Relaxed structures from a DFT study of these cases:
- bis(cyclopentadienyl)dimethylhafnium adsorbed on a full inhibitor layer of bis(dimethylamino)dimethylsilane (bound by SiMe2(NMe2)2 → SiC4H12N* + C2H6N*; 1.3 per nm²) on bare W(110)
- the reaction [C2H6N]* + HfCp2Me2 → Me* + [C2H6N]Hf(C5H5)2Me (HfCp2Me2 = bis(cyclopentadienyl)dimethylhafnium) at a full inhibitor layer of bis(dimethylamino)dimethylsilane (bound by SiMe2(NMe2)2 → SiC4H12N* + C2H6N*; 1.3 per nm²) on bare W(110)
- the reaction HfCp2Me2 → Hf(C5H5)2Me* + Me* (HfCp2Me2 = bis(cyclopentadienyl)dimethylhafnium) at a full inhibitor layer of bis(dimethylamino)dimethylsilane (bound by SiMe2(NMe2)2 → SiC4H12N* + C2H6N*; 1.3 per nm²) on bare W(110)
- bis(cyclopentadienyl)dimethylhafnium adsorbed on a full inhibitor layer of bis(dimethylamino)dimethylsilane (bound by SiMe2(NMe2)2 → SiC4H12N* + C2H6N*; 1.3 per nm²), less one molecule per cell, on bare W(110)
- the reaction HfCp2Me2 → Hf(C5H5)2Me* + Me* (HfCp2Me2 = bis(cyclopentadienyl)dimethylhafnium) at a full inhibitor layer of bis(dimethylamino)dimethylsilane (bound by SiMe2(NMe2)2 → SiC4H12N* + C2H6N*; 1.3 per nm²), less one molecule per cell, on bare W(110)

They can include metastable forms and reference structures, such as a clean host or a free molecule. Learned potentials proposed many of the starting structures, and made any amorphous part.

A slab (C24H52HfN4Si2W84), relaxed in r2SCAN+rVV10 with the first 42 atoms held:
167
Lattice="12.9382 0 0 -5.9863 11.47 0 0 0 30" pbc="T T F"
W 3.862 0.273 6
W 11.586 0.819 6
W 6.373 1.365 6
W 1.159 1.912 6
W 8.883 2.458 6
W 3.669 3.004 6
W -1.545 3.55 6
W 6.179 4.096 6
W 0.965 4.643 6
W 8.69 5.189 6
W 3.476 5.735 6
W -1.738 6.281 6
W 5.986 6.827 6
W 0.772 7.374 6
W 8.497 7.92 6
W 3.283 8.466 6
W -1.931 9.012 6
W 5.793 9.558 6
W 0.579 10.104 6
W -4.635 10.651 6
W 3.09 11.197 6
W 0 0 8.235
W 7.724 0.546 8.235
W 2.51 1.092 8.235
W 10.235 1.639 8.235
W 5.021 2.185 8.235
W -0.193 2.731 8.235
W 7.531 3.277 8.235
W 2.317 3.823 8.235
W 10.042 4.37 8.235
W 4.828 4.916 8.235
W -0.386 5.462 8.235
W 7.338 6.008 8.235
W 2.124 6.554 8.235
W -3.09 7.101 8.235
W 4.635 7.647 8.235
W -0.579 8.193 8.235
W 7.145 8.739 8.235
W 1.931 9.285 8.235
W -3.283 9.832 8.235
W 4.441 10.378 8.235
W -0.772 10.924 8.235
W 3.87 0.269 10.446
W -1.542 3.552 10.447
W 11.575 0.797 10.471
W 6.379 1.379 10.494
W 1.152 1.932 10.463
W 8.875 2.444 10.477
W 3.668 2.993 10.48
W 6.184 4.101 10.49
W 0.973 4.645 10.477
W 8.688 5.199 10.486
W 3.471 5.716 10.481
W -1.728 6.299 10.475
W 5.989 6.835 10.465
W 0.788 7.383 10.461
W 8.484 7.908 10.481
W 3.299 8.478 10.469
W -1.933 9.003 10.473
W 5.79 9.555 10.47
W 0.573 10.106 10.472
W -4.64 10.65 10.464
W 3.075 11.19 10.488
W 2.5 1.094 12.636
W 10.236 1.638 12.587
W -0.198 2.7 12.595
W 10.1 4.385 12.576
W 4.793 4.918 12.592
W -0.356 5.457 12.586
W 2.111 6.578 12.614
W 4.645 7.634 12.6
W 7.159 8.711 12.628
W -3.311 9.861 12.597
W -0.793 10.933 12.578
W 6.953 11.461 12.609
W 7.722 0.58 12.73
W 5.006 2.205 12.687
W 7.501 3.305 12.701
W 7.418 6.012 12.723
W -3.044 7.1 12.733
W -0.599 8.223 12.725
W 1.91 9.277 12.657
W 2.295 3.832 12.814
W 4.457 10.381 12.779
N 7.661 4.629 14.458
N -1.838 7.741 14.482
H 9.836 4.493 14.672
H 7.617 1.4 14.798
H -2.801 9.651 14.777
Si 2.953 1.971 14.949
H -1.081 5.805 14.881
Si 2.53 10.353 14.877
H 5.533 2.324 15.029
H 5.624 4.637 14.993
N 4.374 10.485 15.038
H 0.232 2.733 15.096
N 2.158 3.643 15.096
H 10.486 1.123 15.239
C 8.897 4.639 15.245
H 4.572 8.392 15.296
C -2.297 8.846 15.339
C -1.278 6.746 15.411
H 11.993 0.249 15.515
C 7.825 0.55 15.492
H 0.263 4.47 15.48
C 6.603 4.702 15.47
H 6.064 9.326 15.491
C 0.786 3.525 15.619
H 3.842 4.827 15.559
C 10.91 0.215 15.68
C 4.686 2.084 15.694
C 4.989 9.321 15.697
H 2.29 5.631 15.776
H 9.022 5.595 15.767
C 2.823 4.68 15.899
H -0.345 7.108 15.859
H -1.452 9.329 15.85
H 6.877 0.334 15.984
H 8.889 3.818 15.978
H 6.666 5.648 16.018
H 1.056 0.753 16.109
H 4.888 1.09 16.1
H -3.012 8.484 16.086
H 8.515 0.975 16.225
H 6.688 3.876 16.188
H -1.987 6.517 16.219
H 2.375 8.216 16.228
C 2.117 0.919 16.295
H 0.919 9.204 16.346
C 2.011 9.24 16.326
H -3.383 11.411 16.31
H 7.212 7.639 16.398
H 4.723 2.805 16.517
H 0.798 3.273 16.688
H 10.709 0.208 16.762
H 4.82 9.351 16.781
H 2.828 4.412 16.964
H 4.847 6.708 16.976
H 2.242 1.372 17.287
C 7.702 7.908 17.323
H 2.356 9.662 17.278
H 7.36 10.105 17.441
C 7.803 9.212 17.856
C 4.82 6.558 18.045
H 8.533 5.966 18.051
C 8.415 7.031 18.184
H 6.252 4.875 18.362
H 3.349 8.084 18.719
C 5.556 5.588 18.776
H 4.941 10.225 18.858
C 4.018 7.274 18.962
C -4.368 9.144 19.039
C -3.982 7.802 19.238
Hf 6.434 7.824 19.467
C 5.453 9.824 19.739
H -4.147 9.971 19.697
H 6.189 10.576 20.044
C 5.211 5.717 20.139
H -3.404 7.425 20.067
C 4.268 6.762 20.253
H 4.699 9.753 20.532
H 5.619 5.141 20.955
H 3.84 7.129 21.174
C 7.108 7.599 21.592
H 7.671 6.682 21.8
H 7.757 8.436 21.871
H 6.249 7.601 22.271

A slab (C24H52HfN4Si2W84), relaxed in r2SCAN+rVV10 with the first 42 atoms held:
167
Lattice="12.9382 0 0 -5.9863 11.47 0 0 0 30" pbc="T T F"
W 3.862 0.273 6
W 11.586 0.819 6
W 6.373 1.365 6
W 1.159 1.912 6
W 8.883 2.458 6
W 3.669 3.004 6
W -1.545 3.55 6
W 6.179 4.096 6
W 0.965 4.643 6
W 8.69 5.189 6
W 3.476 5.735 6
W -1.738 6.281 6
W 5.986 6.827 6
W 0.772 7.374 6
W 8.497 7.92 6
W 3.283 8.466 6
W -1.931 9.012 6
W 5.793 9.558 6
W 0.579 10.104 6
W -4.635 10.651 6
W 3.09 11.197 6
W 0 0 8.235
W 7.724 0.546 8.235
W 2.51 1.092 8.235
W 10.235 1.639 8.235
W 5.021 2.185 8.235
W -0.193 2.731 8.235
W 7.531 3.277 8.235
W 2.317 3.823 8.235
W 10.042 4.37 8.235
W 4.828 4.916 8.235
W -0.386 5.462 8.235
W 7.338 6.008 8.235
W 2.124 6.554 8.235
W -3.09 7.101 8.235
W 4.635 7.647 8.235
W -0.579 8.193 8.235
W 7.145 8.739 8.235
W 1.931 9.285 8.235
W -3.283 9.832 8.235
W 4.441 10.378 8.235
W -0.772 10.924 8.235
W 3.87 0.269 10.445
W -1.542 3.552 10.447
W 11.575 0.797 10.471
W 6.379 1.379 10.493
W 1.152 1.933 10.462
W 8.875 2.444 10.477
W 3.668 2.993 10.48
W 6.183 4.101 10.49
W 0.973 4.645 10.476
W 8.688 5.199 10.486
W 3.471 5.717 10.481
W -1.728 6.299 10.475
W 5.989 6.835 10.465
W 0.788 7.383 10.461
W 8.483 7.908 10.481
W 3.299 8.478 10.469
W -1.933 9.003 10.473
W 5.79 9.554 10.47
W 0.574 10.106 10.473
W -4.641 10.649 10.464
W 3.076 11.19 10.487
W 2.501 1.094 12.635
W 10.237 1.639 12.586
W -0.198 2.7 12.595
W 10.1 4.386 12.577
W 4.792 4.919 12.592
W -0.357 5.458 12.585
W 2.11 6.58 12.614
W 4.645 7.635 12.601
W 7.16 8.709 12.628
W -3.311 9.862 12.598
W -0.795 10.934 12.579
W 6.953 11.461 12.609
W 7.721 0.58 12.733
W 5.004 2.204 12.686
W 7.499 3.304 12.699
W 7.419 6.011 12.723
W -3.045 7.1 12.732
W -0.601 8.224 12.725
W 1.908 9.278 12.656
W 2.294 3.832 12.812
W 4.46 10.382 12.778
N 7.664 4.623 14.458
N -1.837 7.736 14.483
H 9.836 4.417 14.67
H 7.611 1.419 14.769
H -2.815 9.637 14.784
Si 2.955 1.97 14.946
H -1.081 5.798 14.877
Si 2.53 10.367 14.869
H 5.534 2.334 15.025
H 5.631 4.653 15.001
N 4.374 10.493 15.039
H 0.231 2.732 15.092
N 2.157 3.642 15.092
H 10.497 1.132 15.233
C 8.905 4.639 15.236
H 4.564 8.402 15.307
C -2.295 8.839 15.342
C -1.272 6.74 15.408
H 11.995 0.25 15.525
C 7.827 0.572 15.468
H 0.263 4.469 15.478
C 6.612 4.705 15.474
H 6.059 9.331 15.501
C 0.786 3.524 15.616
H 3.843 4.823 15.555
C 10.911 0.223 15.68
C 4.689 2.089 15.69
H 9.064 5.614 15.71
C 4.983 9.33 15.705
H 2.293 5.631 15.769
H -0.335 7.1 15.849
H -1.449 9.33 15.844
C 2.823 4.679 15.895
H 6.884 0.362 15.971
H 8.878 3.855 16.008
H 6.686 5.649 16.025
H 1.061 0.747 16.104
H 4.895 1.095 16.093
H -2.999 8.472 16.098
H 8.523 1.009 16.189
H 6.692 3.877 16.19
H -1.975 6.512 16.221
H 2.36 8.238 16.224
C 2.12 0.918 16.293
H 0.908 9.232 16.335
C 2 9.263 16.319
H -3.375 11.412 16.311
H 7.205 7.639 16.386
H 4.723 2.808 16.514
H 0.798 3.27 16.684
H 10.701 0.22 16.76
H 4.812 9.367 16.788
H 2.826 4.412 16.96
H 4.853 6.709 16.95
H 2.24 1.374 17.283
C 7.701 7.881 17.316
H 2.344 9.685 17.271
H 7.408 10.082 17.473
C 7.829 9.173 17.872
H 8.49 5.908 18.008
C 4.808 6.559 18.019
C 8.395 6.973 18.159
H 6.194 4.841 18.353
H 3.369 8.123 18.676
C 5.512 5.573 18.758
C 4.014 7.295 18.927
H 5.038 10.245 18.866
C -4.342 9.065 19.053
C -3.986 7.711 19.228
Hf 6.433 7.787 19.462
H -4.103 9.875 19.727
C 5.497 9.805 19.758
C 5.152 5.709 20.117
H -3.418 7.307 20.051
H 6.248 10.522 20.108
C 4.234 6.777 20.22
H 4.711 9.745 20.518
H 5.534 5.121 20.937
H 3.804 7.155 21.135
C 7.1 7.519 21.584
H 7.633 6.582 21.78
H 7.773 8.332 21.877
H 6.238 7.538 22.26

A slab (C24H52HfN4Si2W84), relaxed in r2SCAN+rVV10 with the first 42 atoms held:
167
Lattice="12.9382 0 0 -5.9863 11.47 0 0 0 30" pbc="T T F"
W 3.862 0.273 6
W 11.586 0.819 6
W 6.373 1.365 6
W 1.159 1.912 6
W 8.883 2.458 6
W 3.669 3.004 6
W -1.545 3.55 6
W 6.179 4.096 6
W 0.965 4.643 6
W 8.69 5.189 6
W 3.476 5.735 6
W -1.738 6.281 6
W 5.986 6.827 6
W 0.772 7.374 6
W 8.497 7.92 6
W 3.283 8.466 6
W -1.931 9.012 6
W 5.793 9.558 6
W 0.579 10.104 6
W -4.635 10.651 6
W 3.09 11.197 6
W 0 0 8.235
W 7.724 0.546 8.235
W 2.51 1.092 8.235
W 10.235 1.639 8.235
W 5.021 2.185 8.235
W -0.193 2.731 8.235
W 7.531 3.277 8.235
W 2.317 3.823 8.235
W 10.042 4.37 8.235
W 4.828 4.916 8.235
W -0.386 5.462 8.235
W 7.338 6.008 8.235
W 2.124 6.554 8.235
W -3.09 7.101 8.235
W 4.635 7.647 8.235
W -0.579 8.193 8.235
W 7.145 8.739 8.235
W 1.931 9.285 8.235
W -3.283 9.832 8.235
W 4.441 10.378 8.235
W -0.772 10.924 8.235
W -1.543 3.543 10.443
W 3.853 0.262 10.487
W 11.569 0.796 10.469
W 6.378 1.368 10.489
W 1.162 1.918 10.47
W 8.876 2.439 10.467
W 3.66 2.98 10.466
W 6.19 4.105 10.48
W 0.977 4.647 10.46
W 8.685 5.191 10.491
W 3.48 5.736 10.46
W -1.74 6.296 10.465
W 6 6.837 10.46
W 0.777 7.395 10.471
W 8.488 7.923 10.482
W 3.288 8.478 10.475
W -1.934 8.999 10.491
W 5.791 9.561 10.463
W 0.555 10.103 10.488
W -4.634 10.666 10.478
W 3.07 11.189 10.491
W -0.391 5.434 12.531
W -0.001 0.002 12.595
W 10.235 1.638 12.599
W 5.013 2.21 12.596
W -0.195 2.723 12.599
W 10.066 4.324 12.579
W 4.832 4.931 12.555
W 4.672 7.633 12.59
W 7.181 8.713 12.615
W -0.788 10.919 12.648
W 7.73 0.571 12.694
W 7.507 3.288 12.722
W 2.288 3.886 12.674
W 7.417 5.995 12.748
W 2.16 6.58 12.653
W -3.046 7.045 12.709
W -0.617 8.205 12.743
W 1.902 9.262 12.691
W -3.331 9.907 12.702
W 2.501 1.164 12.797
W 4.474 10.374 12.76
N 7.482 4.611 14.496
H -0.557 5.3 14.541
N -1.671 7.232 14.472
C 2.346 5.184 14.585
H 2.064 6.287 14.675
H 9.597 4.669 14.818
H 5.386 4.587 14.863
Si 2.603 10.282 14.895
H 7.664 1.242 15.047
N 4.453 10.281 15.038
Si -2.937 11.033 15.021
N 2.7 1.39 15.055
H 4.745 1.98 15.088
H 3.285 5.141 15.142
C -0.931 6.163 15.149
H 4.518 8.165 15.117
H -0.424 11.416 15.107
H 1.557 4.723 15.191
H -2.959 8.716 15.155
H 6.079 8.971 15.34
H 10.803 0.876 15.354
H 1.198 2.813 15.438
H 3.574 3.26 15.445
C 6.335 4.588 15.414
C 8.653 4.589 15.38
H 0.648 1.15 15.486
C 3.796 2.206 15.593
C -2.376 7.899 15.563
C 5.011 9.033 15.574
H 6.2 11.274 15.594
C 8.045 0.451 15.72
H -0.064 6.576 15.681
C 5.122 11.377 15.749
C 1.473 1.804 15.752
C -1.187 10.963 15.755
H -1.573 5.638 15.872
H -0.891 9.928 15.905
H 6.342 3.684 16.04
H 8.684 3.658 15.961
H 8.636 5.442 16.074
H 6.353 5.47 16.069
H -3.075 7.207 16.05
H 2.504 8.063 16.119
H -4.806 9.701 16.113
H 8.867 0.907 16.275
H -1.687 8.275 16.331
H 7.235 0.233 16.42
H 1.046 9.077 16.439
C 2.131 9.052 16.377
C -4.011 10.357 16.468
H 4.129 6.577 16.584
H 4.855 0.018 16.716
H 3.934 2.019 16.667
H 4.878 8.984 16.664
H 1.62 1.79 16.841
H 4.918 11.328 16.829
H -3.377 9.779 17.145
H -4.467 11.152 17.059
H 2.63 9.539 17.239
H 2.123 5.076 17.522
C 3.891 6.429 17.626
H -0.71 7.496 17.958
C 2.826 5.636 18.123
H -0.036 10.079 18.35
C 4.583 6.984 18.721
H 5.438 7.639 18.666
C -0.183 7.898 18.81
Hf 2.284 7.968 18.816
H 4.525 9.801 18.84
C 0.156 9.262 19.03
H 3.073 10.717 19.218
C 3.574 9.756 19.382
C 2.878 5.689 19.538
C 3.947 6.544 19.912
C 0.257 7.161 19.933
H 0.121 6.102 20.08
H 2.225 5.165 20.217
C 0.804 9.359 20.277
H 3.832 9.719 20.448
H 1.201 10.26 20.715
C 0.894 8.06 20.833
H 4.253 6.782 20.92
H 1.334 7.806 21.785

A slab (C24H52HfN4Si2W84), relaxed in r2SCAN+rVV10 with the first 42 atoms held:
167
Lattice="12.9382 0 0 -5.9863 11.47 0 0 0 30" pbc="T T F"
W 3.862 0.273 6
W 11.586 0.819 6
W 6.373 1.365 6
W 1.159 1.912 6
W 8.883 2.458 6
W 3.669 3.004 6
W -1.545 3.55 6
W 6.179 4.096 6
W 0.965 4.643 6
W 8.69 5.189 6
W 3.476 5.735 6
W -1.738 6.281 6
W 5.986 6.827 6
W 0.772 7.374 6
W 8.497 7.92 6
W 3.283 8.466 6
W -1.931 9.012 6
W 5.793 9.558 6
W 0.579 10.104 6
W -4.635 10.651 6
W 3.09 11.197 6
W 0 0 8.235
W 7.724 0.546 8.235
W 2.51 1.092 8.235
W 10.235 1.639 8.235
W 5.021 2.185 8.235
W -0.193 2.731 8.235
W 7.531 3.277 8.235
W 2.317 3.823 8.235
W 10.042 4.37 8.235
W 4.828 4.916 8.235
W -0.386 5.462 8.235
W 7.338 6.008 8.235
W 2.124 6.554 8.235
W -3.09 7.101 8.235
W 4.635 7.647 8.235
W -0.579 8.193 8.235
W 7.145 8.739 8.235
W 1.931 9.285 8.235
W -3.283 9.832 8.235
W 4.441 10.378 8.235
W -0.772 10.924 8.235
W -1.542 3.545 10.445
W 3.851 0.262 10.488
W 11.57 0.795 10.471
W 6.373 1.37 10.491
W 1.156 1.912 10.46
W 8.876 2.44 10.472
W 3.661 2.993 10.479
W 6.189 4.108 10.484
W 0.976 4.649 10.459
W 8.683 5.191 10.49
W 3.487 5.742 10.456
W -1.738 6.292 10.473
W 5.998 6.834 10.468
W 0.77 7.395 10.458
W 8.489 7.918 10.485
W 3.288 8.484 10.469
W -1.931 8.998 10.486
W 5.793 9.559 10.461
W 0.56 10.112 10.486
W -4.634 10.663 10.479
W 3.07 11.193 10.488
W 0.008 -0.001 12.597
W 10.244 1.636 12.592
W 5.02 2.205 12.606
W -0.181 2.716 12.604
W 2.29 3.84 12.615
W 10.071 4.326 12.584
W 4.776 4.963 12.614
W -0.371 5.413 12.561
W 2.159 6.61 12.612
W 4.686 7.675 12.59
W 7.184 8.713 12.626
W -0.786 10.918 12.642
W 7.733 0.574 12.734
W 7.501 3.293 12.702
W -3.033 7.049 12.702
W -0.61 8.215 12.728
W 1.914 9.27 12.664
W -3.334 9.891 12.698
W 2.514 1.141 12.796
W 7.391 5.992 12.751
W 4.477 10.376 12.77
C 2.929 5.203 14.348
N 7.592 4.569 14.493
H -0.062 5.636 14.54
N -1.599 7.249 14.464
H 2.444 6.194 14.635
H 9.727 4.809 14.671
H 7.648 1.408 14.795
H 3.934 5.297 14.803
Si 2.573 10.362 14.887
N 2.788 1.353 15.033
H 4.859 1.855 14.996
H 5.572 4.32 15.027
H 2.367 4.478 14.964
N 4.422 10.369 15.04
Si -2.938 10.977 15.021
C -0.809 6.218 15.14
H -3.034 8.6 15.149
H -0.416 11.245 15.064
H 4.47 8.257 15.241
H 10.725 0.98 15.278
C 8.831 4.536 15.267
C 8.001 0.62 15.508
H 0.745 1.191 15.549
C 3.938 2.107 15.547
H 1.355 2.833 15.489
H 3.756 3.173 15.459
C 6.537 4.448 15.509
C -2.408 7.808 15.547
H 6.03 9.067 15.456
H 6.138 11.431 15.586
C 11.041 0.033 15.72
H 8.984 3.548 15.713
H -1.431 5.484 15.675
C 4.958 9.143 15.661
C -1.188 10.809 15.718
C 1.607 1.81 15.781
H -0.939 9.757 15.808
H -0.145 6.701 15.872
H -3.073 7.04 15.96
H 8.806 1.104 16.063
H 6.708 3.565 16.145
H 6.514 5.341 16.148
H 8.814 5.289 16.07
H 7.159 0.461 16.184
H 2.328 8.221 16.214
C 2.026 9.261 16.342
H -5.084 10.489 16.303
H -1.786 8.177 16.374
H 0.937 9.292 16.398
H 11.147 3.08 16.462
C -4.016 10.457 16.514
H 4.122 1.874 16.605
H 4.791 9.154 16.746
H -1.067 11.28 16.701
H 10.815 0.031 16.796
H 0.911 4.523 16.816
H -3.783 9.443 16.839
H 1.808 1.785 16.858
H 2.429 9.639 17.29
H -3.811 11.117 17.364
C 11.1 3.03 17.543
H 1.504 5.932 17.705
C 1.015 4.96 17.816
H 9.101 3.905 18.009
H 0.127 2.139 18.067
H -0.278 7.959 18.228
C -0.822 2.537 18.389
C 10.029 3.477 18.356
H 1.72 4.305 18.351
H -2.907 7.394 18.463
Hf -0.96 4.943 18.883
C -0.748 7.428 19.044
C -2.124 7.087 19.139
C -1.244 2.695 19.742
C 10.384 3.248 19.707
C -0.077 6.897 20.16
H 0.986 6.951 20.336
C -2.295 6.361 20.35
H -0.718 2.353 20.62
H 9.773 3.476 20.566
H 9.707 5.98 20.727
C -1.022 6.214 20.969
H -0.822 5.733 21.915

A slab (C24H52HfN4Si2W84, net moment 0.7 μB), relaxed in r2SCAN+rVV10 with the first 42 atoms held:
167
Lattice="12.9382 0 0 -5.9863 11.47 0 0 0 30" pbc="T T F"
W 3.862 0.273 6
W 11.586 0.819 6
W 6.373 1.365 6
W 1.159 1.912 6
W 8.883 2.458 6
W 3.669 3.004 6
W -1.545 3.55 6
W 6.179 4.096 6
W 0.965 4.643 6
W 8.69 5.189 6
W 3.476 5.735 6
W -1.738 6.281 6
W 5.986 6.827 6
W 0.772 7.374 6
W 8.497 7.92 6
W 3.283 8.466 6
W -1.931 9.012 6
W 5.793 9.558 6
W 0.579 10.104 6
W -4.635 10.651 6
W 3.09 11.197 6
W 0 0 8.235
W 7.724 0.546 8.235
W 2.51 1.092 8.235
W 10.235 1.639 8.235
W 5.021 2.185 8.235
W -0.193 2.731 8.235
W 7.531 3.277 8.235
W 2.317 3.823 8.235
W 10.042 4.37 8.235
W 4.828 4.916 8.235
W -0.386 5.462 8.235
W 7.338 6.008 8.235
W 2.124 6.554 8.235
W -3.09 7.101 8.235
W 4.635 7.647 8.235
W -0.579 8.193 8.235
W 7.145 8.739 8.235
W 1.931 9.285 8.235
W -3.283 9.832 8.235
W 4.441 10.378 8.235
W -0.772 10.924 8.235
W -1.543 3.543 10.443
W 3.853 0.262 10.487
W 11.569 0.795 10.469
W 6.378 1.368 10.489
W 1.162 1.918 10.47
W 8.876 2.44 10.466
W 3.66 2.98 10.467
W 6.19 4.105 10.481
W 0.977 4.647 10.46
W 8.686 5.191 10.491
W 3.481 5.736 10.46
W -1.74 6.296 10.465
W 6 6.838 10.46
W 0.777 7.394 10.468
W 8.488 7.923 10.482
W 3.288 8.478 10.474
W -1.934 8.999 10.491
W 5.79 9.561 10.463
W 0.556 10.104 10.488
W -4.634 10.666 10.479
W 3.07 11.19 10.489
W -0.392 5.433 12.532
W 12.936 0.001 12.595
W 10.236 1.638 12.598
W 5.013 2.208 12.596
W -0.195 2.723 12.598
W 10.066 4.324 12.58
W 4.831 4.931 12.556
W 2.159 6.582 12.65
W 4.672 7.634 12.59
W 7.18 8.713 12.616
W -0.79 10.919 12.648
W 7.733 0.572 12.699
W 7.507 3.288 12.72
W 2.289 3.887 12.673
W 7.416 5.996 12.746
W -3.046 7.046 12.709
W -0.616 8.206 12.742
W 1.902 9.263 12.68
W -3.332 9.907 12.702
W 2.501 1.164 12.797
W 4.472 10.373 12.763
N 7.479 4.611 14.492
H -0.512 5.32 14.542
N -1.664 7.232 14.469
C 2.361 5.19 14.58
H 2.061 6.286 14.674
H 9.595 4.668 14.815
H 5.383 4.577 14.858
Si 2.592 10.293 14.897
H 7.649 1.262 15.013
N 4.442 10.281 15.035
Si -2.946 11.035 15.025
N 2.689 1.392 15.052
H 4.733 1.984 15.095
H 3.302 5.161 15.133
C -0.926 6.164 15.15
H 4.484 8.164 15.113
H -0.434 11.407 15.108
H 1.582 4.717 15.191
H -2.958 8.712 15.157
H 10.81 0.873 15.353
H 1.175 2.808 15.424
C 6.331 4.591 15.409
C 8.65 4.591 15.377
H 6.052 8.954 15.35
H 0.638 1.14 15.482
H 3.56 3.262 15.453
C 3.782 2.209 15.598
C -2.372 7.896 15.563
C 4.983 9.026 15.575
H 6.195 11.257 15.603
C 8.04 0.477 15.69
C 1.457 1.802 15.745
H -0.079 6.584 15.71
H -1.577 5.619 15.848
C -1.2 10.965 15.761
C 5.117 11.371 15.751
H -0.91 9.93 15.922
H 6.343 3.692 16.044
H 8.68 3.661 15.961
H -3.069 7.199 16.047
H 8.633 5.444 16.069
H 6.343 5.478 16.057
H 2.435 8.062 16.083
H -4.837 9.729 16.112
H 8.865 0.943 16.23
H -1.684 8.269 16.332
C 2.087 9.062 16.332
H 7.236 0.267 16.399
H 1.001 9.084 16.396
C -4.022 10.36 16.467
H 4.114 6.589 16.637
H 4.845 0.028 16.717
H 3.916 2.018 16.671
H 4.837 8.975 16.663
H 1.602 1.797 16.834
H 4.904 11.325 16.829
H -3.395 9.757 17.129
H -4.451 11.157 17.077
H 2.566 9.498 17.232
H 2.111 5.062 17.536
C 3.869 6.423 17.675
H -0.749 7.495 18.024
C 2.802 5.621 18.15
H -0.041 10.074 18.393
H 5.399 7.629 18.745
H 4.474 9.827 18.738
C 4.548 6.968 18.783
C -0.21 7.897 18.868
Hf 2.25 7.941 18.876
C 0.14 9.26 19.08
H 3.021 10.73 19.134
C 3.542 9.781 19.312
C 2.839 5.659 19.566
C 3.902 6.514 19.964
C 0.224 7.167 20.001
H 2.182 5.123 20.232
H 0.078 6.111 20.158
C 0.786 9.363 20.328
H 3.838 9.786 20.369
H 1.194 10.264 20.756
C 0.865 8.069 20.895
H 4.203 6.732 20.977
H 1.297 7.82 21.853
